Relaxed structures: Pm-3m MgAu(111) on P63/mmc Ti(0001)

3 cells of MgAu(111) on 7 of Ti(0001), with [11-2] along [5-4-10]; the film is strained by −2.7% and −2.7% in the plane and +2.2% along its normal. The learned potential PET-MAD placed the film on the substrate, for up to three pairs of terminations. DFT then relaxed up to 6 Å on each side of the interface, with the rest of the substrate held and the rest of the film rigid, and the same atoms of each slab alone.

The interface (21 Au, 21 Mg and 35 Ti atoms), relaxed in r2SCAN+rVV10:
77
Lattice="-1.465 7.6124 0 -5.86 -5.0749 0 0 0 38.4" pbc="T T F"
Ti -5.869 -1.69 7.444
Ti -2.939 -1.69 7.444
Ti -4.404 0.847 7.444
Ti -1.474 0.847 7.444
Ti -5.869 3.385 7.444
Ti -2.939 3.385 7.444
Ti -1.474 5.922 7.444
Ti -5.86 -3.384 9.616
Ti -4.395 -0.847 9.616
Ti -1.465 -0.847 9.616
Ti -5.86 1.691 9.616
Ti -2.93 1.691 9.616
Ti -4.395 4.228 9.616
Ti -1.465 4.228 9.616
Ti -5.86 -1.692 11.975
Ti -2.93 -1.692 11.975
Ti -4.395 0.846 11.975
Ti -1.465 0.846 11.975
Ti -5.86 3.383 11.975
Ti -2.93 3.383 11.975
Ti -1.465 5.921 11.975
Ti -5.9 -3.326 14.239
Ti -4.332 -0.847 14.24
Ti -4.429 4.17 14.236
Ti -2.932 1.687 14.263
Ti -1.375 -0.837 14.393
Ti -5.896 1.609 14.393
Ti -1.517 4.302 14.392
Ti -2.902 -1.799 16.441
Ti -5.789 -1.621 16.446
Ti -5.963 3.411 16.441
Ti -4.322 0.749 16.501
Ti -1.424 0.95 16.504
Ti -3.044 3.369 16.495
Ti -1.457 5.922 17.035
Au -2.417 -0.392 18.6
Au -4.978 2.282 18.593
Au -1.397 3.16 18.599
Mg -5.964 -4.16 19.299
Mg -5.01 -0.374 19.303
Mg -3.681 4.516 19.302
Au -1.47 5.914 20.058
Au -2.936 1.68 20.527
Au -4.403 -2.543 20.775
Mg -2.336 -0.835 21.408
Mg -5.413 2.423 21.404
Mg -1.055 3.459 21.404
Au -4.845 -0.048 22.368
Au -0.479 0.893 22.367
Au -3.477 4.2 22.363
Mg -2.929 1.68 23.344
Mg -1.465 5.91 23.285
Mg -4.393 -2.548 23.455
Au -2.438 -0.857 24.295
Au -5.369 2.526 24.295
Au -0.974 3.372 24.295
Mg -4.88 -0.012 25.255
Mg -0.485 0.834 25.255
Mg -3.415 4.217 25.255
Au -4.393 -2.55 26.216
Au -2.928 1.679 26.216
Au -1.463 5.909 26.216
Mg -2.437 -0.858 27.171
Mg -5.367 2.525 27.171
Mg -0.972 3.371 27.171
Au -4.882 -0.012 28.099
Au -0.487 0.834 28.099
Au -3.417 4.217 28.099
Mg -4.393 -2.549 29.119
Mg -2.928 1.68 29.119
Mg -1.463 5.909 29.119
Au -2.437 -0.857 30.041
Au -5.367 2.526 30.041
Au -0.972 3.372 30.041
Mg -4.88 -0.01 30.972
Mg -0.485 0.836 30.972
Mg -3.415 4.219 30.972

The strained slab of Pm-3m MgAu(111) alone (21 Au and 21 Mg atoms), relaxed in r2SCAN+rVV10:
42
Lattice="-1.465 7.6124 0 -5.86 -5.0749 0 0 0 25.6" pbc="T T F"
Au -0.994 3.37 6.75
Au -2.458 -0.86 6.75
Au -5.386 2.522 6.75
Mg -4.899 -0.016 7.278
Mg -0.503 0.832 7.273
Mg -3.435 4.215 7.281
Au -4.42 -2.55 8.312
Au -2.953 1.679 8.308
Au -1.489 5.911 8.309
Mg -2.46 -0.86 9.391
Mg -5.388 2.524 9.391
Mg -0.997 3.371 9.391
Au -0.501 0.831 10.249
Au -4.897 -0.016 10.253
Au -3.432 4.214 10.256
Mg -4.403 -2.555 11.237
Mg -2.936 1.673 11.236
Mg -1.471 5.904 11.236
Au -2.444 -0.865 12.208
Au -5.374 2.519 12.208
Au -0.979 3.364 12.208
Mg -4.885 -0.019 13.167
Mg -0.49 0.827 13.167
Mg -3.421 4.21 13.167
Au -4.398 -2.557 14.129
Au -2.933 1.672 14.129
Au -1.468 5.901 14.129
Mg -2.443 -0.865 15.083
Mg -5.373 2.518 15.083
Mg -0.978 3.364 15.083
Au -4.887 -0.02 16.012
Au -0.492 0.826 16.012
Au -3.422 4.21 16.012
Mg -4.399 -2.557 17.032
Mg -2.933 1.673 17.032
Mg -1.468 5.902 17.032
Au -2.442 -0.864 17.953
Au -5.372 2.519 17.953
Au -0.977 3.365 17.953
Mg -4.886 -0.017 18.885
Mg -0.491 0.829 18.885
Mg -3.421 4.212 18.885

The interface (21 Au, 21 Mg and 35 Ti atoms), relaxed in r2SCAN+rVV10:
77
Lattice="-1.465 7.6124 0 -5.86 -5.0749 0 0 0 38.4" pbc="T T F"
Ti -5.869 -1.69 7.483
Ti -2.939 -1.69 7.483
Ti -4.404 0.847 7.483
Ti -1.474 0.847 7.483
Ti -5.869 3.385 7.483
Ti -2.939 3.385 7.483
Ti -1.474 5.922 7.483
Ti -5.86 -3.384 9.654
Ti -4.395 -0.847 9.654
Ti -1.465 -0.847 9.654
Ti -5.86 1.691 9.654
Ti -2.93 1.691 9.654
Ti -4.395 4.228 9.654
Ti -1.465 4.228 9.654
Ti -5.86 -1.692 12.013
Ti -2.93 -1.692 12.013
Ti -4.395 0.846 12.013
Ti -1.465 0.846 12.013
Ti -5.86 3.383 12.013
Ti -2.93 3.383 12.013
Ti -1.465 5.921 12.013
Ti -1.491 -0.875 14.299
Ti -4.408 -0.802 14.3
Ti -2.887 1.681 14.304
Ti -1.47 4.231 14.274
Ti -5.794 -3.413 14.429
Ti -5.866 1.759 14.429
Ti -4.453 4.184 14.425
Ti -2.97 -1.666 16.524
Ti -5.861 -1.597 16.51
Ti -1.464 0.791 16.534
Ti -4.344 0.867 16.539
Ti -2.846 3.341 16.515
Ti -1.54 5.872 16.517
Ti -5.856 3.383 16.873
Au -4.375 -1.877 18.827
Au -0.568 -0.318 18.845
Au -3.823 2.195 18.846
Mg -5.846 0.416 18.987
Mg -1.095 2.322 18.985
Mg -3.291 4.872 18.983
Mg -2.926 -0.004 20.392
Mg -5.854 3.388 20.417
Mg -1.463 4.228 21.078
Au -5.312 0.909 21.597
Au -0.958 1.609 21.597
Au -3.993 5.096 21.597
Mg -4.904 -1.682 22.518
Mg -3.394 2.55 22.518
Mg -1.948 6.742 22.516
Au -2.925 -0.001 23.427
Au -5.853 3.38 23.437
Au -1.46 4.226 23.696
Mg -5.366 0.843 24.471
Mg -0.971 1.688 24.471
Mg -3.901 5.072 24.471
Au -4.878 -1.695 25.43
Au -3.412 2.534 25.43
Au -1.948 6.763 25.43
Mg -2.924 -0.003 26.392
Mg -5.854 3.38 26.392
Mg -1.459 4.226 26.392
Au -5.367 0.843 27.343
Au -0.972 1.688 27.343
Au -3.902 5.072 27.343
Mg -4.878 -1.694 28.248
Mg -3.413 2.535 28.248
Mg -1.948 6.764 28.248
Au -2.924 -0.002 29.292
Au -5.854 3.381 29.292
Au -1.459 4.227 29.292
Mg -5.365 0.843 30.269
Mg -0.97 1.689 30.269
Mg -3.9 5.072 30.269
Au -4.877 -1.695 30.92
Au -3.412 2.534 30.92
Au -1.947 6.763 30.92

The strained slab of Pm-3m MgAu(111) alone (21 Au and 21 Mg atoms), relaxed in r2SCAN+rVV10:
42
Lattice="-1.465 7.6124 0 -5.86 -5.0749 0 0 0 25.6" pbc="T T F"
Mg -5.381 0.851 6.743
Mg -0.987 1.7 6.743
Mg -3.918 5.08 6.742
Au -1.972 6.776 7.649
Au -4.902 -1.682 7.655
Au -3.437 2.547 7.655
Mg -2.935 0.004 8.563
Mg -5.867 3.387 8.563
Mg -1.471 4.235 8.564
Au -5.37 0.848 9.595
Au -0.975 1.694 9.595
Au -3.907 5.076 9.595
Mg -4.879 -1.691 10.515
Mg -3.413 2.538 10.515
Mg -1.948 6.767 10.513
Au -2.92 -0.001 11.442
Au -5.851 3.382 11.441
Au -1.456 4.228 11.443
Mg -5.365 0.846 12.437
Mg -0.97 1.691 12.437
Mg -3.9 5.074 12.437
Au -4.877 -1.692 13.397
Au -3.412 2.537 13.397
Au -1.947 6.766 13.397
Mg -2.923 0 14.359
Mg -5.853 3.383 14.359
Mg -1.458 4.229 14.359
Au -5.366 0.845 15.309
Au -0.971 1.691 15.309
Au -3.901 5.074 15.309
Mg -4.877 -1.692 16.214
Mg -3.412 2.538 16.214
Mg -1.947 6.767 16.214
Au -2.924 0 17.259
Au -5.854 3.384 17.259
Au -1.459 4.229 17.259
Mg -5.364 0.846 18.236
Mg -0.969 1.692 18.236
Mg -3.899 5.075 18.236
Au -4.877 -1.693 18.887
Au -3.412 2.537 18.887
Au -1.947 6.766 18.887
